Relaxed surfaces of Li9Ti20N30 (C2/m)

Miller indices refer to the conventional cell with roughly a = 20.8 Å, b = 9.1 Å, c = 6.0 Å, beta = 98.2°. A slab's termination, or an adsorbate's site, needn't be the most stable one. Unless it was free, the lattice is the bulk crystal's, which may come from another functional.

A (100) slab (9 Li, 30 N and 20 Ti atoms), relaxed in r2SCAN with the first 12 atoms held:
59
Lattice="5.9516 0 0 0 9.1022 0 0 0 22.9644" pbc="T T F"
Ti 1.475 1.466 11.448
Ti 1.475 7.636 11.448
N 0 0 11.512
N 2.976 0 11.465
Ti 4.478 1.466 11.454
N 0.001 2.852 11.477
N 2.975 2.862 11.489
Li 1.489 4.551 11.486
Li 4.463 4.551 11.486
N 2.975 6.241 11.489
N 0.001 6.25 11.477
Ti 4.478 7.636 11.454
N 0.004 0 7.24
Li 1.49 4.551 7.278
Li 4.464 4.551 7.278
N 2.979 0 7.366
N 0.002 2.792 7.431
N 2.978 2.783 7.409
N 0.002 6.31 7.431
N 2.978 6.319 7.409
Ti 1.476 1.468 7.531
Ti 4.476 1.468 7.532
Ti 1.476 7.635 7.531
Ti 4.476 7.634 7.532
Li 2.98 0 9.447
N 1.506 1.69 9.43
N 4.447 1.691 9.431
Ti 0.001 3.091 9.392
Ti 2.977 3.102 9.386
N 1.485 4.551 9.406
N 4.468 4.551 9.406
Ti 0.001 6.012 9.392
Ti 2.977 6 9.386
N 1.506 7.412 9.43
N 4.447 7.411 9.431
Li 0.002 0 13.536
Li 2.975 0 13.514
N 1.487 1.658 13.552
N 4.464 1.658 13.552
Ti 0.001 3.091 13.577
Ti 2.976 3.087 13.554
N 1.487 4.551 13.555
N 4.465 4.551 13.555
Ti 0.001 6.011 13.577
Ti 2.976 6.015 13.554
N 1.487 7.444 13.552
N 4.464 7.445 13.552
Ti 1.489 1.491 15.46
Ti 4.458 1.49 15.46
N 0.002 2.804 15.547
N 0.002 6.298 15.547
Ti 1.489 7.612 15.46
Ti 4.458 7.612 15.46
N 2.978 2.799 15.556
N 2.978 6.303 15.556
N 0.003 0 15.668
N 2.98 0 15.653
Li 1.496 4.551 15.679
Li 4.458 4.551 15.679

A (100) slab with Cl added as an adsorbate (1 Cl, 9 Li, 30 N and 20 Ti atoms), relaxed in r2SCAN with the first 36 atoms held:
60
Lattice="5.9516 0 0 0 9.1022 0 0 0 22.9644" pbc="T T F"
N 0.003 0 6.047
Li 1.496 4.551 6.035
Li 4.458 4.551 6.036
N 2.98 0 6.061
N 0.002 2.804 6.168
N 2.978 2.799 6.158
N 0.002 6.298 6.168
N 2.978 6.303 6.158
Ti 1.489 1.491 6.254
Ti 4.458 1.49 6.254
Ti 1.489 7.612 6.254
Ti 4.458 7.612 6.254
Ti 0.001 3.091 8.137
Ti 0.001 6.011 8.137
Li 0.002 0 8.179
Li 2.975 0 8.2
N 1.487 1.658 8.162
N 4.464 1.658 8.163
Ti 2.976 3.087 8.161
N 1.487 4.551 8.159
N 4.465 4.551 8.159
Ti 2.976 6.015 8.161
N 1.487 7.444 8.162
N 4.464 7.445 8.163
N 0 0 10.203
N 2.976 0 10.249
N 0.001 2.852 10.238
N 2.975 2.862 10.226
Li 1.489 4.551 10.229
Li 4.463 4.551 10.229
N 2.975 6.241 10.226
N 0.001 6.25 10.238
Ti 1.475 1.466 10.266
Ti 4.478 1.466 10.26
Ti 1.475 7.636 10.266
Ti 4.478 7.636 10.26
Li 2.98 0.002 12.277
N 1.513 1.69 12.302
N 4.44 1.692 12.303
Ti 0 3.086 12.324
Ti 2.978 3.116 12.255
N 1.495 4.551 12.3
N 4.457 4.551 12.299
Ti 0 6.016 12.325
Ti 2.978 5.986 12.254
N 1.513 7.412 12.301
N 4.44 7.411 12.303
Ti 1.532 1.539 14.184
Ti 4.421 1.539 14.187
Ti 1.533 7.564 14.183
Ti 4.42 7.564 14.186
N 0.002 2.798 14.277
N 2.977 2.808 14.339
N 0.002 6.304 14.277
N 2.977 6.294 14.34
N 2.978 0 14.358
Li 1.495 4.554 14.437
Li 4.461 4.553 14.438
N 0.003 0 14.683
Cl 0.013 0.021 16.465

A (100) slab (9 Li, 30 N and 20 Ti atoms), relaxed in HSE06+D4 with the first 36 atoms held:
59
Lattice="5.9516 0 0 0 9.1022 0 0 0 22.9644" pbc="T T F"
N 0.003 0 6.047
Li 1.496 4.551 6.035
Li 4.458 4.551 6.036
N 2.98 0 6.061
N 0.002 2.804 6.168
N 2.978 2.799 6.158
N 0.002 6.298 6.168
N 2.978 6.303 6.158
Ti 1.489 1.491 6.254
Ti 4.458 1.49 6.254
Ti 1.489 7.612 6.254
Ti 4.458 7.612 6.254
Ti 0.001 3.091 8.137
Ti 0.001 6.011 8.137
Li 0.002 0 8.179
Li 2.975 0 8.2
N 1.487 1.658 8.162
N 4.464 1.658 8.163
Ti 2.976 3.087 8.161
N 1.487 4.551 8.159
N 4.465 4.551 8.159
Ti 2.976 6.015 8.161
N 1.487 7.444 8.162
N 4.464 7.445 8.163
N 0 0 10.203
N 2.976 0 10.249
N 0.001 2.852 10.238
N 2.975 2.862 10.226
Li 1.489 4.551 10.229
Li 4.463 4.551 10.229
N 2.975 6.241 10.226
N 0.001 6.25 10.238
Ti 1.475 1.466 10.266
Ti 4.478 1.466 10.26
Ti 1.475 7.636 10.266
Ti 4.478 7.636 10.26
Li 2.979 0 12.227
N 1.506 1.708 12.243
N 4.447 1.708 12.242
N 1.506 7.394 12.243
N 4.447 7.394 12.242
Ti 0.001 3.098 12.284
Ti 2.977 3.107 12.292
N 1.484 4.551 12.281
N 4.469 4.551 12.281
Ti 0.001 6.004 12.284
Ti 2.977 5.996 12.292
Ti 1.475 1.464 14.119
Ti 4.478 1.464 14.118
Ti 1.475 7.638 14.119
Ti 4.478 7.638 14.118
N 0.001 2.771 14.225
N 2.977 2.762 14.245
N 0.001 6.332 14.225
N 2.977 6.34 14.245
N 2.978 0 14.274
N 0.003 0 14.387
Li 1.49 4.551 14.368
Li 4.463 4.551 14.369

A (100) slab with Cl added as an adsorbate (1 Cl, 9 Li, 30 N and 20 Ti atoms), relaxed in HSE06+D4 with the first 36 atoms held:
60
Lattice="5.9516 0 0 0 9.1022 0 0 0 22.9644" pbc="T T F"
N 0.003 0 6.047
Li 1.496 4.551 6.035
Li 4.458 4.551 6.036
N 2.98 0 6.061
N 0.002 2.804 6.168
N 2.978 2.799 6.158
N 0.002 6.298 6.168
N 2.978 6.303 6.158
Ti 1.489 1.491 6.254
Ti 4.458 1.49 6.254
Ti 1.489 7.612 6.254
Ti 4.458 7.612 6.254
Ti 0.001 3.091 8.137
Ti 0.001 6.011 8.137
Li 0.002 0 8.179
Li 2.975 0 8.2
N 1.487 1.658 8.162
N 4.464 1.658 8.163
Ti 2.976 3.087 8.161
N 1.487 4.551 8.159
N 4.465 4.551 8.159
Ti 2.976 6.015 8.161
N 1.487 7.444 8.162
N 4.464 7.445 8.163
N 0 0 10.203
N 2.976 0 10.249
N 0.001 2.852 10.238
N 2.975 2.862 10.226
Li 1.489 4.551 10.229
Li 4.463 4.551 10.229
N 2.975 6.241 10.226
N 0.001 6.25 10.238
Ti 1.475 1.466 10.266
Ti 4.478 1.466 10.26
Ti 1.475 7.636 10.266
Ti 4.478 7.636 10.26
Li 2.978 0 12.239
Ti 2.977 3.122 12.221
Ti 2.977 5.98 12.221
N 1.513 1.709 12.262
N 4.44 1.709 12.262
Ti 0 3.092 12.284
N 1.495 4.551 12.27
N 4.458 4.551 12.269
Ti 0 6.01 12.284
N 1.513 7.393 12.262
N 4.44 7.393 12.262
Ti 1.534 1.54 14.123
Ti 4.419 1.54 14.122
Ti 1.534 7.562 14.123
Ti 4.419 7.563 14.122
N 0 2.779 14.22
N 0 6.323 14.22
N 2.975 0 14.29
N 2.976 2.794 14.274
N 2.976 6.309 14.274
Li 1.491 4.551 14.367
Li 4.46 4.551 14.367
N 0 0 14.596
Cl 0.002 0 16.361
